Relaxed structures from a DFT study of these cases:
- a 2-atom Al cluster on Ta(110)
- a single Al adatom on Ta(110)
- a 3-atom Al cluster on Ta(110)
- a 4-atom Al cluster on Ta(110)
- a 5-atom Al cluster on Ta(110)
- a 6-atom Al cluster on Ta(110)

They can include metastable forms and reference structures, such as a clean host or a free molecule. Learned potentials proposed many of the starting structures, and made any amorphous part.

A slab (Al5Ta96), relaxed in RPBE with the first 48 atoms held:
101
Lattice="11.5673 -8.1793 0 7.7115 10.9058 0 0 0 25.8483" pbc="T T F"
Ta 7.712 -5.453 2.027
Ta 10.603 -5.452 2.027
Ta 3.856 -2.727 2.027
Ta 6.748 -2.727 2.027
Ta 9.64 -2.727 2.027
Ta 12.531 -2.727 2.027
Ta 0 0 2.027
Ta 2.892 0 2.027
Ta 5.784 0 2.027
Ta 8.676 0 2.027
Ta 11.567 0 2.027
Ta 14.459 0 2.027
Ta 1.928 2.727 2.027
Ta 4.82 2.727 2.027
Ta 7.712 2.727 2.027
Ta 10.603 2.727 2.027
Ta 13.495 2.727 2.027
Ta 16.387 2.727 2.027
Ta 3.856 5.452 2.027
Ta 6.748 5.452 2.027
Ta 9.64 5.452 2.027
Ta 12.531 5.452 2.027
Ta 5.784 8.179 2.027
Ta 8.676 8.179 2.027
Ta 9.64 -6.816 4.388
Ta 5.784 -4.09 4.388
Ta 8.676 -4.09 4.388
Ta 11.567 -4.09 4.388
Ta 1.928 -1.363 4.388
Ta 4.82 -1.363 4.388
Ta 7.712 -1.363 4.388
Ta 10.603 -1.363 4.388
Ta 13.495 -1.363 4.388
Ta 0.964 1.363 4.388
Ta 3.856 1.363 4.388
Ta 6.748 1.363 4.388
Ta 9.64 1.363 4.388
Ta 12.531 1.363 4.388
Ta 15.423 1.363 4.388
Ta 2.892 4.09 4.388
Ta 5.784 4.09 4.388
Ta 8.676 4.09 4.388
Ta 11.567 4.09 4.388
Ta 14.459 4.09 4.388
Ta 4.82 6.816 4.388
Ta 7.712 6.816 4.388
Ta 10.603 6.816 4.388
Ta 6.748 9.542 4.388
Ta 13.513 -5.423 6.734
Ta 15.418 -2.718 6.749
Ta 2.874 -0.036 6.714
Ta 14.457 -0.003 6.722
Ta 17.341 0.007 6.725
Ta 7.727 2.731 6.727
Ta 10.608 2.719 6.724
Ta 13.499 2.724 6.729
Ta 16.38 2.738 6.739
Ta 19.255 2.707 6.716
Ta 4.846 2.754 6.725
Ta 9.648 5.44 6.717
Ta 12.538 5.445 6.725
Ta 6.758 5.472 6.71
Ta 11.569 8.147 6.734
Ta 8.669 8.156 6.711
Ta 7.713 -5.44 6.751
Ta 10.592 -5.433 6.759
Ta 6.75 -2.723 6.766
Ta 9.631 -2.719 6.757
Ta 12.521 -2.721 6.755
Ta 5.789 0.002 6.771
Ta 8.676 -0.003 6.764
Ta 11.562 -0.012 6.754
Ta 12.478 -6.795 8.905
Ta 3.837 1.319 8.887
Ta 8.68 -4.065 9.02
Ta 10.575 -1.401 9.027
Ta 13.482 -1.347 8.989
Ta 16.376 -1.325 9
Ta 9.7 1.347 9.005
Ta 15.408 1.346 9
Ta 12.554 1.376 8.999
Ta 8.697 4.099 8.995
Ta 11.575 4.055 8.987
Ta 14.456 4.086 8.997
Ta 17.337 4.097 9.022
Ta 5.835 4.215 9.015
Ta 10.641 6.727 9.005
Ta 7.719 6.844 8.995
Ta 13.518 6.771 9.004
Ta 9.581 9.418 9.037
Ta 11.614 -4.078 9.06
Ta 4.754 -1.473 9.073
Ta 7.641 -1.282 9.075
Ta 18.276 1.384 9.055
Ta 6.8 1.518 9.094
Ta 2.953 4.106 9.133
Al 0.505 -0.099 11.147
Al 5.791 0.046 11.121
Al 2.092 2.365 11.148
Al 4.83 2.632 11.073
Al 3.136 -0.22 11.212

A slab (Al5Ta96), relaxed in PBEsol with the first 48 atoms held:
101
Lattice="11.3674 -8.038 0 7.5783 10.7173 0 0 0 25.4016" pbc="T T F"
Ta 7.579 -5.358 1.992
Ta 10.42 -5.358 1.992
Ta 3.789 -2.68 1.992
Ta 6.631 -2.68 1.992
Ta 9.473 -2.68 1.992
Ta 12.314 -2.68 1.992
Ta 0 0 1.992
Ta 2.842 0 1.992
Ta 5.684 0 1.992
Ta 8.526 0 1.992
Ta 11.367 0 1.992
Ta 14.209 0 1.992
Ta 1.895 2.68 1.992
Ta 4.737 2.68 1.992
Ta 7.579 2.68 1.992
Ta 10.42 2.68 1.992
Ta 13.262 2.68 1.992
Ta 16.104 2.68 1.992
Ta 3.789 5.358 1.992
Ta 6.631 5.358 1.992
Ta 9.473 5.358 1.992
Ta 12.314 5.358 1.992
Ta 5.684 8.038 1.992
Ta 8.526 8.038 1.992
Ta 9.473 -6.698 4.312
Ta 5.684 -4.019 4.312
Ta 8.526 -4.019 4.312
Ta 11.367 -4.019 4.312
Ta 1.895 -1.34 4.312
Ta 4.737 -1.34 4.312
Ta 7.579 -1.34 4.312
Ta 10.42 -1.34 4.312
Ta 13.262 -1.34 4.312
Ta 0.947 1.34 4.312
Ta 3.789 1.34 4.312
Ta 6.631 1.34 4.312
Ta 9.473 1.34 4.312
Ta 12.314 1.34 4.312
Ta 15.156 1.34 4.312
Ta 2.842 4.019 4.312
Ta 5.684 4.019 4.312
Ta 8.526 4.019 4.312
Ta 11.367 4.019 4.312
Ta 14.209 4.019 4.312
Ta 4.737 6.698 4.312
Ta 7.579 6.698 4.312
Ta 10.42 6.698 4.312
Ta 6.631 9.378 4.312
Ta 7.579 -5.347 6.631
Ta 10.405 -5.338 6.638
Ta 13.275 -5.327 6.612
Ta 6.636 -2.679 6.646
Ta 9.465 -2.673 6.642
Ta 12.303 -2.674 6.636
Ta 15.149 -2.67 6.626
Ta 2.829 -0.033 6.6
Ta 5.694 -0.002 6.649
Ta 8.528 -0.007 6.644
Ta 11.362 -0.011 6.634
Ta 14.205 -0.001 6.601
Ta 17.042 0.007 6.603
Ta 4.76 2.703 6.609
Ta 7.593 2.68 6.608
Ta 10.425 2.672 6.606
Ta 13.265 2.678 6.612
Ta 16.096 2.692 6.62
Ta 18.924 2.663 6.598
Ta 9.48 5.346 6.599
Ta 6.64 5.374 6.59
Ta 12.322 5.352 6.607
Ta 8.521 8.017 6.594
Ta 11.372 8.009 6.615
Ta 12.265 -6.678 8.743
Ta 3.769 1.304 8.736
Ta 13.25 -1.318 8.837
Ta 16.095 -1.305 8.847
Ta 15.136 1.323 8.848
Ta 12.332 1.353 8.849
Ta 8.545 4.029 8.841
Ta 11.374 3.991 8.837
Ta 14.207 4.021 8.849
Ta 7.584 6.723 8.842
Ta 8.526 -4.005 8.872
Ta 11.407 -4.008 8.909
Ta 4.677 -1.446 8.909
Ta 10.399 -1.372 8.879
Ta 7.519 -1.273 8.92
Ta 9.531 1.321 8.854
Ta 17.953 1.346 8.892
Ta 6.685 1.484 8.927
Ta 17.04 4.022 8.876
Ta 5.733 4.136 8.857
Ta 10.453 6.614 8.851
Ta 13.284 6.657 8.856
Ta 9.417 9.256 8.882
Ta 2.9 4.049 8.966
Al 0.456 -0.083 10.947
Al 5.72 0.025 10.937
Al 4.738 2.581 10.893
Al 3.076 -0.187 11.014
Al 2.015 2.367 10.954

A slab (Al5Ta96), relaxed in RPBE with the first 48 atoms held:
101
Lattice="11.5673 -8.1793 0 7.7115 10.9058 0 0 0 25.8483" pbc="T T F"
Ta 7.712 -5.453 2.027
Ta 10.603 -5.452 2.027
Ta 3.856 -2.727 2.027
Ta 6.748 -2.727 2.027
Ta 9.64 -2.727 2.027
Ta 12.531 -2.727 2.027
Ta 0 0 2.027
Ta 2.892 0 2.027
Ta 5.784 0 2.027
Ta 8.676 0 2.027
Ta 11.567 0 2.027
Ta 14.459 0 2.027
Ta 1.928 2.727 2.027
Ta 4.82 2.727 2.027
Ta 7.712 2.727 2.027
Ta 10.603 2.727 2.027
Ta 13.495 2.727 2.027
Ta 16.387 2.727 2.027
Ta 3.856 5.452 2.027
Ta 6.748 5.452 2.027
Ta 9.64 5.452 2.027
Ta 12.531 5.452 2.027
Ta 5.784 8.179 2.027
Ta 8.676 8.179 2.027
Ta 9.64 -6.816 4.388
Ta 5.784 -4.09 4.388
Ta 8.676 -4.09 4.388
Ta 11.567 -4.09 4.388
Ta 1.928 -1.363 4.388
Ta 4.82 -1.363 4.388
Ta 7.712 -1.363 4.388
Ta 10.603 -1.363 4.388
Ta 13.495 -1.363 4.388
Ta 0.964 1.363 4.388
Ta 3.856 1.363 4.388
Ta 6.748 1.363 4.388
Ta 9.64 1.363 4.388
Ta 12.531 1.363 4.388
Ta 15.423 1.363 4.388
Ta 2.892 4.09 4.388
Ta 5.784 4.09 4.388
Ta 8.676 4.09 4.388
Ta 11.567 4.09 4.388
Ta 14.459 4.09 4.388
Ta 4.82 6.816 4.388
Ta 7.712 6.816 4.388
Ta 10.603 6.816 4.388
Ta 6.748 9.542 4.388
Ta 7.722 -5.438 6.748
Ta 9.639 -2.726 6.747
Ta 15.42 -2.714 6.724
Ta 2.88 -0.016 6.733
Ta 11.557 -0.015 6.748
Ta 14.45 0.001 6.724
Ta 17.334 0.012 6.712
Ta 4.831 2.743 6.733
Ta 7.724 2.728 6.724
Ta 10.607 2.718 6.724
Ta 13.495 2.726 6.727
Ta 16.384 2.734 6.724
Ta 19.266 2.725 6.724
Ta 9.657 5.441 6.712
Ta 6.769 5.484 6.675
Ta 12.54 5.452 6.724
Ta 8.654 8.149 6.674
Ta 11.57 8.167 6.724
Ta 13.494 -5.452 6.783
Ta 10.611 -5.442 6.769
Ta 6.755 -2.716 6.769
Ta 12.524 -2.737 6.769
Ta 5.785 -0.001 6.783
Ta 8.668 -0.011 6.769
Ta 5.885 4.234 8.946
Ta 9.537 9.398 8.946
Ta 8.706 -4.048 9.003
Ta 10.574 -1.405 9.003
Ta 13.471 -1.327 8.997
Ta 16.371 -1.319 8.998
Ta 3.856 1.363 9.013
Ta 9.681 1.352 8.998
Ta 12.533 1.365 8.991
Ta 15.412 1.371 8.981
Ta 18.268 1.364 8.997
Ta 8.722 4.089 8.998
Ta 11.578 4.082 8.981
Ta 14.458 4.087 8.991
Ta 17.309 4.1 8.997
Ta 7.711 6.816 8.981
Ta 10.62 6.772 8.998
Ta 13.519 6.781 8.998
Ta 11.659 -4.155 9.082
Ta 4.725 -1.457 9.078
Ta 7.62 -1.298 9.083
Ta 0.907 1.242 9.078
Ta 6.805 1.484 9.078
Ta 2.987 4.183 9.078
Al 2.772 -0.171 11.085
Al 4.941 2.896 11.085
Al 5.528 0.181 11.174
Al 2.186 2.544 11.174
Al 3.856 1.362 12.92

A slab (Al5Ta96), relaxed in PBEsol with the first 48 atoms held:
101
Lattice="11.3674 -8.038 0 7.5783 10.7173 0 0 0 25.4016" pbc="T T F"
Ta 7.579 -5.358 1.992
Ta 10.42 -5.358 1.992
Ta 3.789 -2.68 1.992
Ta 6.631 -2.68 1.992
Ta 9.473 -2.68 1.992
Ta 12.314 -2.68 1.992
Ta 0 0 1.992
Ta 2.842 0 1.992
Ta 5.684 0 1.992
Ta 8.526 0 1.992
Ta 11.367 0 1.992
Ta 14.209 0 1.992
Ta 1.895 2.68 1.992
Ta 4.737 2.68 1.992
Ta 7.579 2.68 1.992
Ta 10.42 2.68 1.992
Ta 13.262 2.68 1.992
Ta 16.104 2.68 1.992
Ta 3.789 5.358 1.992
Ta 6.631 5.358 1.992
Ta 9.473 5.358 1.992
Ta 12.314 5.358 1.992
Ta 5.684 8.038 1.992
Ta 8.526 8.038 1.992
Ta 9.473 -6.698 4.312
Ta 5.684 -4.019 4.312
Ta 8.526 -4.019 4.312
Ta 11.367 -4.019 4.312
Ta 1.895 -1.34 4.312
Ta 4.737 -1.34 4.312
Ta 7.579 -1.34 4.312
Ta 10.42 -1.34 4.312
Ta 13.262 -1.34 4.312
Ta 0.947 1.34 4.312
Ta 3.789 1.34 4.312
Ta 6.631 1.34 4.312
Ta 9.473 1.34 4.312
Ta 12.314 1.34 4.312
Ta 15.156 1.34 4.312
Ta 2.842 4.019 4.312
Ta 5.684 4.019 4.312
Ta 8.526 4.019 4.312
Ta 11.367 4.019 4.312
Ta 14.209 4.019 4.312
Ta 4.737 6.698 4.312
Ta 7.579 6.698 4.312
Ta 10.42 6.698 4.312
Ta 6.631 9.378 4.312
Ta 7.588 -5.345 6.629
Ta 10.426 -5.347 6.649
Ta 6.64 -2.67 6.648
Ta 9.473 -2.679 6.635
Ta 12.306 -2.688 6.648
Ta 15.152 -2.668 6.604
Ta 2.834 -0.011 6.617
Ta 8.52 -0.012 6.648
Ta 11.358 -0.014 6.629
Ta 14.201 0 6.606
Ta 17.035 0.011 6.594
Ta 4.745 2.691 6.617
Ta 7.59 2.679 6.604
Ta 10.423 2.672 6.606
Ta 13.262 2.679 6.61
Ta 16.101 2.687 6.606
Ta 18.934 2.68 6.604
Ta 9.489 5.347 6.594
Ta 6.652 5.388 6.557
Ta 12.323 5.359 6.606
Ta 8.505 8.009 6.557
Ta 11.372 8.027 6.604
Ta 13.257 -5.355 6.661
Ta 5.689 -0.004 6.661
Ta 13.239 -1.305 8.849
Ta 16.09 -1.298 8.846
Ta 9.513 1.329 8.849
Ta 12.315 1.341 8.843
Ta 15.148 1.346 8.832
Ta 17.955 1.338 8.846
Ta 8.57 4.02 8.847
Ta 11.376 4.013 8.832
Ta 14.209 4.018 8.843
Ta 17.011 4.029 8.849
Ta 5.783 4.159 8.783
Ta 7.578 6.699 8.835
Ta 10.434 6.656 8.847
Ta 13.285 6.664 8.849
Ta 9.374 9.238 8.783
Ta 11.448 -4.076 8.93
Ta 8.55 -3.984 8.857
Ta 4.651 -1.433 8.917
Ta 10.396 -1.374 8.857
Ta 7.497 -1.282 8.93
Ta 0.889 1.228 8.917
Ta 3.789 1.34 8.871
Ta 6.69 1.452 8.917
Ta 2.928 4.112 8.917
Al 2.716 -0.18 10.902
Al 4.864 2.859 10.902
Al 5.451 0.165 10.991
Al 2.128 2.514 10.991
Al 3.79 1.34 12.702

A slab (Al6Ta96), relaxed in r2SCAN+rVV10 with the first 48 atoms held:
102
Lattice="11.4114 -8.0691 0 7.6076 10.7588 0 0 0 25.5" pbc="T T F"
Ta 7.608 -5.379 2
Ta 10.46 -5.379 2
Ta 3.804 -2.69 2
Ta 6.657 -2.69 2
Ta 9.51 -2.69 2
Ta 12.362 -2.69 2
Ta 0 0 2
Ta 2.853 0 2
Ta 5.706 0 2
Ta 8.559 0 2
Ta 11.411 0 2
Ta 14.264 0 2
Ta 1.902 2.69 2
Ta 4.755 2.69 2
Ta 7.608 2.69 2
Ta 10.46 2.69 2
Ta 13.313 2.69 2
Ta 16.166 2.69 2
Ta 3.804 5.379 2
Ta 6.657 5.379 2
Ta 9.51 5.379 2
Ta 12.362 5.379 2
Ta 5.706 8.069 2
Ta 8.559 8.069 2
Ta 9.51 -6.724 4.329
Ta 5.706 -4.035 4.329
Ta 8.559 -4.035 4.329
Ta 11.411 -4.035 4.329
Ta 1.902 -1.345 4.329
Ta 4.755 -1.345 4.329
Ta 7.608 -1.345 4.329
Ta 10.46 -1.345 4.329
Ta 13.313 -1.345 4.329
Ta 0.951 1.345 4.329
Ta 3.804 1.345 4.329
Ta 6.657 1.345 4.329
Ta 9.51 1.345 4.329
Ta 12.362 1.345 4.329
Ta 15.215 1.345 4.329
Ta 2.853 4.035 4.329
Ta 5.706 4.035 4.329
Ta 8.559 4.035 4.329
Ta 11.411 4.035 4.329
Ta 14.264 4.035 4.329
Ta 4.755 6.724 4.329
Ta 7.608 6.724 4.329
Ta 10.46 6.724 4.329
Ta 6.657 9.414 4.329
Ta 7.611 -5.382 6.63
Ta 10.457 -5.377 6.63
Ta 13.3 -5.375 6.64
Ta 3.821 -2.681 6.609
Ta 6.673 -2.699 6.621
Ta 2.836 -0.008 6.609
Ta 5.708 -0.027 6.63
Ta 4.731 2.657 6.622
Ta 7.595 2.654 6.633
Ta 19.003 2.698 6.62
Ta 6.671 5.415 6.633
Ta 9.534 5.413 6.623
Ta 12.376 5.375 6.64
Ta 8.556 8.096 6.63
Ta 9.529 -2.688 6.651
Ta 12.37 -2.675 6.686
Ta 15.209 -2.685 6.684
Ta 8.576 -0.025 6.651
Ta 11.423 -0.004 6.689
Ta 14.253 0.004 6.689
Ta 17.099 0.024 6.651
Ta 10.467 2.685 6.684
Ta 13.306 2.675 6.686
Ta 16.147 2.688 6.651
Ta 5.728 4.006 8.764
Ta 8.537 4.062 8.765
Ta 9.505 -6.695 8.883
Ta 12.315 -6.732 8.891
Ta 8.563 -4.063 8.883
Ta 5.754 -4.028 8.891
Ta 11.377 -4.038 8.899
Ta 4.767 -1.364 8.89
Ta 7.659 -1.41 8.881
Ta 10.516 -1.354 8.926
Ta 1.889 -1.324 8.891
Ta 3.726 1.23 8.898
Ta 15.162 1.354 8.926
Ta 18.018 1.409 8.881
Ta 14.299 4.037 8.9
Ta 10.54 6.843 8.898
Ta 13.441 -1.412 8.98
Ta 6.532 1.231 8.966
Ta 9.381 1.257 8.967
Ta 12.236 1.411 8.981
Ta 2.823 3.893 8.977
Ta 11.443 4.177 8.977
Ta 4.885 6.811 8.968
Ta 7.733 6.836 8.966
Al 4.858 2.69 10.958
Al 7.611 2.737 10.981
Al 10.298 2.802 10.969
Al 3.97 5.269 10.97
Al 6.658 5.324 10.979
Al 9.411 5.381 10.957

A slab (Al6Ta96), relaxed in r2SCAN+rVV10 with the first 48 atoms held:
102
Lattice="11.4114 -8.0691 0 7.6076 10.7588 0 0 0 25.5" pbc="T T F"
Ta 7.608 -5.379 2
Ta 10.46 -5.379 2
Ta 3.804 -2.69 2
Ta 6.657 -2.69 2
Ta 9.51 -2.69 2
Ta 12.362 -2.69 2
Ta 0 0 2
Ta 2.853 0 2
Ta 5.706 0 2
Ta 8.559 0 2
Ta 11.411 0 2
Ta 14.264 0 2
Ta 1.902 2.69 2
Ta 4.755 2.69 2
Ta 7.608 2.69 2
Ta 10.46 2.69 2
Ta 13.313 2.69 2
Ta 16.166 2.69 2
Ta 3.804 5.379 2
Ta 6.657 5.379 2
Ta 9.51 5.379 2
Ta 12.362 5.379 2
Ta 5.706 8.069 2
Ta 8.559 8.069 2
Ta 9.51 -6.724 4.329
Ta 5.706 -4.035 4.329
Ta 8.559 -4.035 4.329
Ta 11.411 -4.035 4.329
Ta 1.902 -1.345 4.329
Ta 4.755 -1.345 4.329
Ta 7.608 -1.345 4.329
Ta 10.46 -1.345 4.329
Ta 13.313 -1.345 4.329
Ta 0.951 1.345 4.329
Ta 3.804 1.345 4.329
Ta 6.657 1.345 4.329
Ta 9.51 1.345 4.329
Ta 12.362 1.345 4.329
Ta 15.215 1.345 4.329
Ta 2.853 4.035 4.329
Ta 5.706 4.035 4.329
Ta 8.559 4.035 4.329
Ta 11.411 4.035 4.329
Ta 14.264 4.035 4.329
Ta 4.755 6.724 4.329
Ta 7.608 6.724 4.329
Ta 10.46 6.724 4.329
Ta 6.657 9.414 4.329
Ta 11.419 -8.043 6.637
Ta 12.356 -2.685 6.629
Ta 15.206 -2.681 6.64
Ta 2.869 0.032 6.633
Ta 5.728 0.021 6.631
Ta 8.567 -0.012 6.646
Ta 11.411 0 6.648
Ta 14.256 0.012 6.645
Ta 17.094 -0.021 6.63
Ta 4.758 2.714 6.627
Ta 7.618 2.681 6.639
Ta 10.467 2.685 6.63
Ta 6.654 5.356 6.627
Ta 8.542 8.037 6.633
Ta 11.404 8.044 6.638
Ta 7.608 -5.379 6.665
Ta 10.451 -5.37 6.667
Ta 13.305 -5.354 6.664
Ta 6.672 -2.702 6.662
Ta 9.511 -2.697 6.657
Ta 13.311 2.697 6.657
Ta 16.151 2.703 6.662
Ta 9.518 5.353 6.663
Ta 12.372 5.37 6.666
Ta 4.784 -1.339 8.785
Ta 18.033 1.344 8.783
Ta 9.509 9.411 8.783
Ta 9.523 -6.723 8.942
Ta 8.553 -4.042 8.916
Ta 11.392 -4.002 8.891
Ta 14.215 -3.95 8.906
Ta 7.617 -1.343 8.921
Ta 10.472 -1.349 8.898
Ta 13.293 -1.335 8.892
Ta 16.118 -1.347 8.944
Ta 9.532 1.333 8.892
Ta 12.351 1.348 8.897
Ta 15.204 1.343 8.919
Ta 6.708 1.35 8.943
Ta 3.855 1.496 8.941
Ta 8.61 3.949 8.906
Ta 5.706 4.037 8.904
Ta 11.434 4.001 8.892
Ta 14.27 4.041 8.916
Ta 7.558 6.573 8.941
Ta 13.302 6.724 8.942
Ta 12.377 -6.674 8.998
Ta 10.447 6.67 8.997
Al 3.799 -2.44 10.997
Al 2.67 0.082 11.01
Al 5.286 0.093 10.985
Al 6.141 7.976 10.989
Al 8.755 7.972 11.016
Al 7.625 10.494 10.997

A slab (Al6Ta96), relaxed in r2SCAN+rVV10 with the first 48 atoms held:
102
Lattice="11.4114 -8.0691 0 7.6076 10.7588 0 0 0 25.5" pbc="T T F"
Ta 7.608 -5.379 2
Ta 10.46 -5.379 2
Ta 3.804 -2.69 2
Ta 6.657 -2.69 2
Ta 9.51 -2.69 2
Ta 12.362 -2.69 2
Ta 0 0 2
Ta 2.853 0 2
Ta 5.706 0 2
Ta 8.559 0 2
Ta 11.411 0 2
Ta 14.264 0 2
Ta 1.902 2.69 2
Ta 4.755 2.69 2
Ta 7.608 2.69 2
Ta 10.46 2.69 2
Ta 13.313 2.69 2
Ta 16.166 2.69 2
Ta 3.804 5.379 2
Ta 6.657 5.379 2
Ta 9.51 5.379 2
Ta 12.362 5.379 2
Ta 5.706 8.069 2
Ta 8.559 8.069 2
Ta 9.51 -6.724 4.329
Ta 5.706 -4.035 4.329
Ta 8.559 -4.035 4.329
Ta 11.411 -4.035 4.329
Ta 1.902 -1.345 4.329
Ta 4.755 -1.345 4.329
Ta 7.608 -1.345 4.329
Ta 10.46 -1.345 4.329
Ta 13.313 -1.345 4.329
Ta 0.951 1.345 4.329
Ta 3.804 1.345 4.329
Ta 6.657 1.345 4.329
Ta 9.51 1.345 4.329
Ta 12.362 1.345 4.329
Ta 15.215 1.345 4.329
Ta 2.853 4.035 4.329
Ta 5.706 4.035 4.329
Ta 8.559 4.035 4.329
Ta 11.411 4.035 4.329
Ta 14.264 4.035 4.329
Ta 4.755 6.724 4.329
Ta 7.608 6.724 4.329
Ta 10.46 6.724 4.329
Ta 6.657 9.414 4.329
Ta 11.41 -8.063 6.641
Ta 7.614 -5.379 6.641
Ta 10.478 -5.355 6.611
Ta 6.659 -2.694 6.627
Ta 9.5 -2.682 6.638
Ta 12.346 -2.712 6.591
Ta 2.848 0.001 6.627
Ta 5.703 -0.004 6.632
Ta 8.544 0.003 6.632
Ta 11.366 -0.017 6.612
Ta 14.246 -0.027 6.633
Ta 1.912 2.684 6.638
Ta 4.763 2.677 6.631
Ta 7.613 2.698 6.648
Ta 3.803 5.331 6.612
Ta 3.804 -2.69 6.652
Ta 10.454 2.714 6.666
Ta 13.315 2.703 6.654
Ta 16.154 2.672 6.697
Ta 6.682 5.382 6.666
Ta 9.519 5.393 6.655
Ta 12.368 5.389 6.658
Ta 5.718 8.075 6.654
Ta 8.566 8.078 6.658
Ta 12.177 1.375 8.847
Ta 4.845 6.559 8.847
Ta 9.592 -6.607 8.896
Ta 5.712 -3.988 8.887
Ta 8.563 -4.024 8.894
Ta 11.445 -3.987 8.881
Ta 13.231 -1.462 8.869
Ta 7.611 -1.375 8.877
Ta 1.944 -1.323 8.887
Ta 4.763 -1.334 8.885
Ta 3.774 1.338 8.877
Ta 6.643 1.326 8.877
Ta 0.96 1.353 8.894
Ta 9.41 1.367 8.898
Ta 5.76 3.948 8.897
Ta 8.58 4.064 8.897
Ta 11.467 4.089 8.942
Ta 10.458 6.721 8.91
Ta 7.641 6.795 8.942
Ta 10.42 -1.291 8.95
Ta 15.034 1.088 8.991
Ta 18.083 1.427 8.955
Ta 2.917 4.014 8.951
Ta 14.337 4.076 8.955
Al 16.148 2.663 10.919
Al 16.996 0.026 10.994
Al 13.379 2.584 10.994
Al 14.812 -1.479 11.092
Al 12.688 0.023 11.092
Al 14.879 0.869 12.354

A slab (Al6Ta96), relaxed in RPBE with the first 48 atoms held:
102
Lattice="11.5673 -8.1793 0 7.7115 10.9058 0 0 0 25.8483" pbc="T T F"
Ta 7.712 -5.453 2.027
Ta 10.603 -5.452 2.027
Ta 3.856 -2.727 2.027
Ta 6.748 -2.727 2.027
Ta 9.64 -2.727 2.027
Ta 12.531 -2.727 2.027
Ta 0 0 2.027
Ta 2.892 0 2.027
Ta 5.784 0 2.027
Ta 8.676 0 2.027
Ta 11.567 0 2.027
Ta 14.459 0 2.027
Ta 1.928 2.727 2.027
Ta 4.82 2.727 2.027
Ta 7.712 2.727 2.027
Ta 10.603 2.727 2.027
Ta 13.495 2.727 2.027
Ta 16.387 2.727 2.027
Ta 3.856 5.452 2.027
Ta 6.748 5.452 2.027
Ta 9.64 5.452 2.027
Ta 12.531 5.452 2.027
Ta 5.784 8.179 2.027
Ta 8.676 8.179 2.027
Ta 9.64 -6.816 4.388
Ta 5.784 -4.09 4.388
Ta 8.676 -4.09 4.388
Ta 11.567 -4.09 4.388
Ta 1.928 -1.363 4.388
Ta 4.82 -1.363 4.388
Ta 7.712 -1.363 4.388
Ta 10.603 -1.363 4.388
Ta 13.495 -1.363 4.388
Ta 0.964 1.363 4.388
Ta 3.856 1.363 4.388
Ta 6.748 1.363 4.388
Ta 9.64 1.363 4.388
Ta 12.531 1.363 4.388
Ta 15.423 1.363 4.388
Ta 2.892 4.09 4.388
Ta 5.784 4.09 4.388
Ta 8.676 4.09 4.388
Ta 11.567 4.09 4.388
Ta 14.459 4.09 4.388
Ta 4.82 6.816 4.388
Ta 7.712 6.816 4.388
Ta 10.603 6.816 4.388
Ta 6.748 9.542 4.388
Ta 10.601 -5.449 6.722
Ta 13.482 -5.448 6.73
Ta 3.873 -2.718 6.698
Ta 6.763 -2.735 6.714
Ta 9.659 -2.723 6.743
Ta 2.875 -0.009 6.699
Ta 5.784 -0.026 6.719
Ta 8.691 -0.023 6.741
Ta 17.336 0.022 6.742
Ta 4.795 2.694 6.712
Ta 7.695 2.692 6.726
Ta 16.368 2.723 6.743
Ta 19.263 2.734 6.713
Ta 12.544 5.448 6.731
Ta 15.425 5.449 6.722
Ta 6.765 5.488 6.726
Ta 9.664 5.485 6.712
Ta 8.675 8.205 6.72
Ta 12.542 -2.711 6.779
Ta 15.421 -2.723 6.779
Ta 11.578 0 6.781
Ta 14.448 0 6.781
Ta 10.606 2.723 6.779
Ta 13.484 2.71 6.779
Ta 5.814 4.064 8.886
Ta 8.647 4.114 8.888
Ta 9.634 -6.79 8.991
Ta 12.485 -6.818 8.997
Ta 5.83 -4.089 8.997
Ta 8.681 -4.116 8.991
Ta 11.54 -4.093 9.007
Ta 4.829 -1.386 8.995
Ta 7.76 -1.417 8.989
Ta 10.66 -1.367 9.03
Ta 1.918 -1.34 8.995
Ta 3.781 1.252 9.009
Ta 15.367 1.366 9.03
Ta 18.267 1.416 8.989
Ta 14.487 4.092 9.007
Ta 10.678 6.928 9.009
Ta 13.626 -1.429 9.092
Ta 6.623 1.262 9.077
Ta 9.508 1.287 9.086
Ta 12.4 1.428 9.093
Ta 2.87 3.955 9.094
Ta 11.59 4.225 9.096
Ta 4.951 6.891 9.087
Ta 7.836 6.915 9.078
Al 4.923 2.702 11.109
Al 7.697 2.768 11.149
Al 10.406 2.861 11.136
Al 4.058 5.309 11.138
Al 6.764 5.409 11.15
Al 9.541 5.473 11.108
